Relaxed structures: Zr3Ti3Sn2Si

In Zr3Ti3Sn2Si, one Zr atom in 9 was replaced by Mn, Mo or Hf. All runs used one cell of 27 atoms, in which the atoms and the lattice relaxed.

Mn substituting for Zr in Zr3Ti3Sn2Si (P-62m), 1 in 9, spin-polarized, relaxed in r2SCAN:
27
Lattice="-3.6499 6.2858 3.8537 -3.6499 -6.2858 3.8537 7.3035 0 3.8573" pbc="T T T"
Ti 0.837 -1.459 1.92
Ti -1.68 0 1.943
Ti 0.837 1.459 1.92
Si 0.022 0 3.845
Zr 2.838 0 3.841
Zr -1.436 -2.427 3.868
Si 7.27 0 3.872
Zr -1.436 2.427 3.868
Sn 0.013 -4.233 5.727
Sn 0.013 4.233 5.727
Sn -3.659 -2.059 5.834
Sn 3.656 -2.089 5.783
Ti 0.851 -1.451 5.766
Ti -1.652 0 5.785
Ti 0.851 1.451 5.766
Sn -3.659 2.059 5.834
Sn 3.656 2.089 5.783
Zr 2.232 -3.828 7.717
Zr -1.375 -2.455 7.69
Mn -4.618 0 7.709
Si 0.036 0 7.708
Zr 2.844 0 7.717
Zr -1.375 2.455 7.69
Zr 2.232 3.828 7.717
Ti -1.642 0 9.623
Ti 0.849 -1.438 9.664
Ti 0.849 1.438 9.664

Mn substituting for Zr in Zr3Ti3Sn2Si (P-62m), 1 in 9, spin-polarized, relaxed in PBEsol:
27
Lattice="-3.6355 6.22 3.7773 -3.6355 -6.22 3.7773 7.2737 0 3.7798" pbc="T T T"
Ti 0.851 -1.468 1.872
Ti -1.691 0 1.903
Ti 0.851 1.468 1.872
Zr -1.439 -2.399 3.799
Si 0.024 0 3.76
Zr 2.822 0 3.762
Si 7.246 0 3.801
Zr -1.439 2.399 3.799
Sn 0.013 -4.228 5.571
Ti 0.859 -1.465 5.641
Ti 0.859 1.465 5.641
Sn 0.013 4.228 5.571
Sn 3.644 -2.063 5.671
Ti -1.642 0 5.67
Sn 3.644 2.063 5.671
Sn -3.651 -2.007 5.759
Sn -3.651 2.007 5.759
Zr -1.351 -2.445 7.526
Zr -1.351 2.445 7.526
Zr 2.214 -3.778 7.565
Mn -4.71 0 7.564
Si 0.054 0 7.553
Zr 2.834 0 7.568
Zr 2.214 3.778 7.565
Ti -1.63 0 9.427
Ti 0.862 -1.438 9.488
Ti 0.862 1.438 9.488

Mn substituting for Zr in Zr3Ti3Sn2Si (P-62m), 1 in 9, spin-polarized, relaxed in HSE06 (doubtful):
27
Lattice="-3.6348 6.2689 3.8704 -3.6348 -6.2689 3.8704 7.2747 0 3.8754" pbc="T T T"
Ti 0.826 -1.428 1.923
Ti 0.826 1.428 1.923
Ti -1.66 0 1.963
Zr -1.429 -2.404 3.881
Si 0.036 0 3.867
Zr 2.82 0 3.859
Si 7.239 0 3.882
Zr -1.429 2.404 3.881
Sn 0.006 -4.186 5.778
Sn -3.646 -2.086 5.837
Sn 3.636 -2.092 5.808
Ti 0.846 -1.422 5.8
Ti -1.651 0 5.815
Ti 0.846 1.422 5.8
Sn -3.646 2.086 5.837
Sn 3.636 2.092 5.808
Sn 0.006 4.186 5.778
Zr 2.226 -3.839 7.749
Zr -1.378 -2.424 7.731
Mn -4.521 0 7.735
Si 0.041 0 7.747
Zr -1.378 2.424 7.731
Zr 2.226 3.839 7.749
Zr 2.828 0 7.752
Ti 0.841 -1.415 9.702
Ti -1.644 0 9.655
Ti 0.841 1.415 9.702

Mo substituting for Zr in Zr3Ti3Sn2Si (P-62m), 1 in 9, relaxed in r2SCAN:
27
Lattice="-3.651 6.2636 3.8315 -3.651 -6.2636 3.8315 7.3013 0 3.8308" pbc="T T T"
Ti 0.863 -1.462 1.872
Ti -1.687 0 1.919
Ti 0.863 1.462 1.872
Zr -1.435 -2.425 3.844
Si 0.019 0 3.803
Zr 2.84 0 3.819
Si 7.276 0 3.85
Zr -1.435 2.425 3.844
Sn 0.003 -4.243 5.669
Ti 0.844 -1.456 5.726
Ti -1.639 0 5.743
Ti 0.844 1.456 5.726
Sn 0.003 4.243 5.669
Sn 3.647 -2.084 5.753
Sn -3.662 -2.032 5.816
Sn -3.662 2.032 5.816
Sn 3.647 2.084 5.753
Zr -1.387 -2.455 7.643
Zr -1.387 2.455 7.643
Zr 2.21 -3.81 7.668
Mo -4.664 0 7.667
Si 0.042 0 7.672
Zr 2.841 0 7.673
Zr 2.21 3.81 7.668
Ti 0.868 -1.44 9.644
Ti -1.64 0 9.578
Ti 0.868 1.44 9.644

Mo substituting for Zr in Zr3Ti3Sn2Si (P-62m), 1 in 9, relaxed in PBEsol:
27
Lattice="-3.6275 6.2197 3.7793 -3.6275 -6.2197 3.7793 7.2545 0 3.7787" pbc="T T T"
Si -0.017 0 0.019
Ti 0.863 -1.464 1.853
Ti -1.692 0 1.892
Ti 0.863 1.464 1.853
Zr -1.428 -2.41 3.793
Si 0.015 0 3.755
Zr 2.818 0 3.769
Zr -1.428 2.41 3.793
Sn 0.003 -4.213 5.594
Ti 0.846 -1.462 5.648
Ti 0.846 1.462 5.648
Sn 0.003 4.213 5.594
Sn 3.625 -2.07 5.674
Sn -3.639 -2.02 5.736
Ti -1.647 0 5.671
Sn -3.639 2.02 5.736
Sn 3.625 2.07 5.674
Zr -1.38 -2.436 7.538
Zr -1.38 2.436 7.538
Zr 2.197 -3.784 7.563
Mo -4.624 0 7.56
Si 0.046 0 7.564
Zr 2.824 0 7.567
Zr 2.197 3.784 7.563
Ti -1.642 0 9.444
Ti 0.869 -1.441 9.508
Ti 0.869 1.441 9.508

Mo substituting for Zr in Zr3Ti3Sn2Si (P-62m), 1 in 9, relaxed in HSE06:
27
Lattice="-3.6241 6.2198 3.8454 -3.6241 -6.2198 3.8454 7.2478 0 3.845" pbc="T T T"
Ti 0.848 -1.439 1.874
Ti -1.651 0 1.924
Ti 0.848 1.439 1.874
Si 0.021 0 3.814
Zr 2.824 0 3.829
Zr -1.425 -2.408 3.858
Si 7.218 0 3.863
Zr -1.425 2.408 3.858
Sn 0.003 -4.213 5.687
Ti 0.826 -1.424 5.746
Ti 0.826 1.424 5.746
Sn 0.003 4.213 5.687
Sn 3.62 -2.066 5.775
Sn -3.635 -2.015 5.84
Ti -1.604 0 5.761
Sn -3.635 2.015 5.84
Sn 3.62 2.066 5.775
Zr 2.191 -3.781 7.695
Zr -1.376 -2.441 7.674
Mo -4.625 0 7.701
Si 0.041 0 7.704
Zr 2.822 0 7.706
Zr -1.376 2.441 7.674
Zr 2.191 3.781 7.695
Ti -1.61 0 9.616
Ti 0.853 -1.419 9.683
Ti 0.853 1.419 9.683

Hf substituting for Zr in Zr3Ti3Sn2Si (P-62m), 1 in 9, relaxed in r2SCAN:
27
Lattice="-3.6397 6.2994 3.8796 -3.6397 -6.2994 3.8796 7.2794 0 3.8796" pbc="T T T"
Ti 0.834 -1.439 1.939
Ti -1.661 0 1.937
Ti 0.834 1.439 1.939
Zr -1.42 -2.448 3.882
Si -0.002 0 3.879
Zr 2.827 0 3.876
Zr -1.42 2.448 3.882
Sn 0.001 -4.205 5.812
Sn -3.642 -2.095 5.828
Sn 3.64 -2.098 5.818
Ti 0.831 -1.44 5.817
Ti -1.662 0 5.825
Ti 0.831 1.44 5.817
Sn -3.642 2.095 5.828
Sn 3.64 2.098 5.818
Sn 0.001 4.205 5.812
Zr 2.226 -3.851 7.759
Zr -1.411 -2.448 7.756
Si -7.273 0 7.759
Hf -4.471 0 7.76
Si 0.006 0 7.759
Zr 2.829 0 7.762
Zr -1.411 2.448 7.756
Zr 2.226 3.851 7.759
Ti 0.835 -1.438 9.702
Ti -1.658 0 9.697
Ti 0.835 1.438 9.702

Hf substituting for Zr in Zr3Ti3Sn2Si (P-62m), 1 in 9, relaxed in PBEsol:
27
Lattice="-3.6205 6.2665 3.8133 -3.6205 -6.2665 3.8133 7.2409 0 3.8133" pbc="T T T"
Ti 0.84 -1.45 1.906
Ti -1.674 0 1.904
Ti 0.84 1.45 1.906
Zr -1.412 -2.435 3.816
Si -0.002 0 3.813
Zr 2.813 0 3.809
Zr -1.412 2.435 3.816
Sn 0.001 -4.182 5.714
Sn -3.623 -2.086 5.727
Sn 3.62 -2.087 5.719
Ti 0.838 -1.451 5.718
Ti -1.675 0 5.725
Ti 0.838 1.451 5.718
Sn -3.623 2.086 5.727
Sn 3.62 2.087 5.719
Sn 0.001 4.182 5.714
Zr 2.214 -3.83 7.627
Zr -1.404 -2.436 7.624
Si -7.238 0 7.627
Hf -4.446 0 7.627
Si 0.006 0 7.627
Zr 2.815 0 7.63
Zr -1.404 2.436 7.624
Zr 2.214 3.83 7.627
Ti 0.841 -1.449 9.536
Ti -1.672 0 9.53
Ti 0.841 1.449 9.536

Hf substituting for Zr in Zr3Ti3Sn2Si (P-62m), 1 in 9, relaxed in HSE06:
27
Lattice="-3.6031 6.238 3.9303 -3.6031 -6.238 3.9303 7.2062 0 3.9302" pbc="T T T"
Ti 0.807 -1.393 1.963
Ti -1.609 0 1.963
Ti 0.807 1.393 1.963
Zr -1.403 -2.424 3.932
Si -0.002 0 3.929
Zr 2.798 0 3.929
Zr -1.403 2.424 3.932
Sn 0 -4.161 5.893
Sn -3.605 -2.077 5.9
Sn 3.603 -2.078 5.894
Ti 0.805 -1.394 5.894
Ti -1.609 0 5.899
Ti 0.805 1.394 5.894
Sn -3.605 2.077 5.9
Sn 3.603 2.078 5.894
Sn 0 4.161 5.893
Zr 2.205 -3.814 7.861
Zr -1.399 -2.422 7.86
Si -7.203 0 7.86
Hf -4.422 0 7.862
Si 0.005 0 7.861
Zr 2.8 0 7.861
Zr -1.399 2.422 7.86
Zr 2.205 3.814 7.861
Ti 0.808 -1.393 9.828
Ti -1.607 0 9.823
Ti 0.808 1.393 9.828
